Relaxed crystal structures

Pt8Te (I4/mmm), relaxed in r2SCAN+rVV10:
{"group": "I4/mmm", "cell": {"a": 8.48, "c": 3.962}, "sites": [["Pt", "8h", 0.3316, 0.3316, 0], ["Pt", "8i", 0.3349, 0, 0], ["Te", "2a", 0, 0, 0]]}

PtTe4 (P4/m), relaxed in r2SCAN+rVV10:
{"group": "P4/m", "cell": {"a": 6.721, "c": 3.109}, "sites": [["Pt", "1a", 0, 0, 0], ["Te", "4j", 0.3517, 0.1749, 0]]}

PtTe8 (Fmmm), relaxed in r2SCAN+rVV10:
{"group": "Fmmm", "cell": {"a": 4.103, "b": 14.369, "c": 18.577}, "sites": [["Pt", "4a", 0, 0, 0], ["Te", "8h", 0, 0.3706, 0], ["Te", "8i", 0, 0, 0.1467], ["Te", "16m", 0, 0.3459, 0.1599]]}

PtTe5 (P21/m), relaxed in r2SCAN+rVV10:
{"group": "P2_1/m", "cell": {"a": 13.205, "b": 4.049, "c": 13.714, "beta": 94.45}, "sites": [["Pt", "2e", 0.1259, 0.25, 0.0069], ["Pt", "2e", 0.6249, 0.25, -0.0101], ["Te", "2e", 0.3051, 0.25, 0.1157], ["Te", "2e", 0.8012, 0.25, 0.0946], ["Te", "2e", 0.9518, 0.25, 0.8954], ["Te", "2e", 0.4386, 0.25, 0.9015], ["Te", "2e", 0.0016, 0.25, 0.3248], ["Te", "2e", 0.3441, 0.25, 0.422], ["Te", "2e", 0.6705, 0.25, 0.3221], ["Te", "2e", 0.1585, 0.25, 0.6323], ["Te", "2e", 0.5046, 0.25, 0.6445], ["Te", "2e", 0.8173, 0.25, 0.6461]]}

Pt3Te22 (Cm), relaxed in r2SCAN+rVV10:
{"group": "Cm", "cell": {"a": 6.572, "b": 12.347, "c": 18.629, "beta": 85.57}, "sites": [["Pt", "2a", 0, 0, 0], ["Pt", "4b", -0.0012, 0.3333, 0.0029], ["Te", "2a", 0.3235, 0, 0.0777], ["Te", "4b", 0.3275, 0.3347, 0.0781], ["Te", "2a", 0.6695, 0, 0.9257], ["Te", "4b", 0.6737, 0.332, 0.9261], ["Te", "2a", 0.0674, 0, 0.2546], ["Te", "2a", 0.5694, 0, 0.2507], ["Te", "4b", 0.0685, 0.2507, 0.2527], ["Te", "2a", 0.0229, 0, 0.4176], ["Te", "2a", 0.5233, 0, 0.4202], ["Te", "4b", 0.0228, 0.2497, 0.4185], ["Te", "4b", 0.4756, 0.1249, 0.5862], ["Te", "4b", 0.4753, 0.3746, 0.5841], ["Te", "4b", 0.4301, 0.126, 0.7499], ["Te", "4b", 0.4287, 0.375, 0.7526]]}

PtTe5 (P21/m), relaxed in r2SCAN:
{"group": "P2_1/m", "cell": {"a": 13.705, "b": 4.012, "c": 14.591, "beta": 95.05}, "sites": [["Pt", "2e", 0.1253, 0.25, -0.0028], ["Pt", "2e", 0.6247, 0.25, 0.0009], ["Te", "2e", 0.3018, 0.25, 0.095], ["Te", "2e", 0.8, 0.25, 0.0988], ["Te", "2e", 0.9468, 0.25, 0.9065], ["Te", "2e", 0.4491, 0.25, 0.9031], ["Te", "2e", -0.0052, 0.25, 0.3027], ["Te", "2e", 0.3466, 0.25, 0.4346], ["Te", "2e", 0.6861, 0.25, 0.3829], ["Te", "2e", 0.1629, 0.25, 0.6209], ["Te", "2e", 0.5668, 0.25, 0.6714], ["Te", "2e", 0.8694, 0.25, 0.6276]]}

Pt2Te13 (P21/m), relaxed in r2SCAN+rVV10:
{"group": "P2_1/m", "cell": {"a": 13.066, "b": 4.064, "c": 18.908, "beta": 107.12}, "sites": [["Pt", "2e", 0.1223, 0.25, -0.005], ["Pt", "2e", 0.6259, 0.25, 0.0025], ["Te", "2e", 0.3255, 0.25, 0.0746], ["Te", "2e", 0.8316, 0.25, 0.0831], ["Te", "2e", 0.9148, 0.25, 0.9227], ["Te", "2e", 0.4214, 0.25, 0.9193], ["Te", "2e", 0.1334, 0.25, 0.2502], ["Te", "2e", 0.4851, 0.25, 0.2704], ["Te", "2e", 0.8006, 0.25, 0.2641], ["Te", "2e", 0.0792, 0.25, 0.4702], ["Te", "2e", 0.4227, 0.25, 0.4697], ["Te", "2e", 0.7597, 0.25, 0.4853], ["Te", "2e", 0.0166, 0.25, 0.7132], ["Te", "2e", 0.3359, 0.25, 0.6848], ["Te", "2e", 0.6798, 0.25, 0.7107]]}

Pt3Te26 (C2/m), relaxed in r2SCAN+rVV10:
{"group": "C2/m", "cell": {"a": 20.684, "b": 4.08, "c": 22.835, "beta": 75.53}, "sites": [["Pt", "2a", 0, 0, 0], ["Pt", "4i", 0.3338, 0, -0.0009], ["Te", "4i", 0.0943, 0, 0.063], ["Te", "4i", 0.4276, 0, 0.0608], ["Te", "4i", 0.7625, 0, 0.061], ["Te", "4i", 0.4622, 0, 0.2109], ["Te", "4i", 0.6514, 0, 0.2088], ["Te", "4i", 0.8597, 0, 0.1878], ["Te", "4i", 0.0417, 0, 0.2582], ["Te", "4i", 0.2492, 0, 0.2292], ["Te", "4i", 0.4685, 0, 0.422], ["Te", "4i", 0.6843, 0, 0.3854], ["Te", "4i", 0.8818, 0, 0.3807], ["Te", "4i", 0.0758, 0, 0.4262], ["Te", "4i", 0.2732, 0, 0.4225]]}
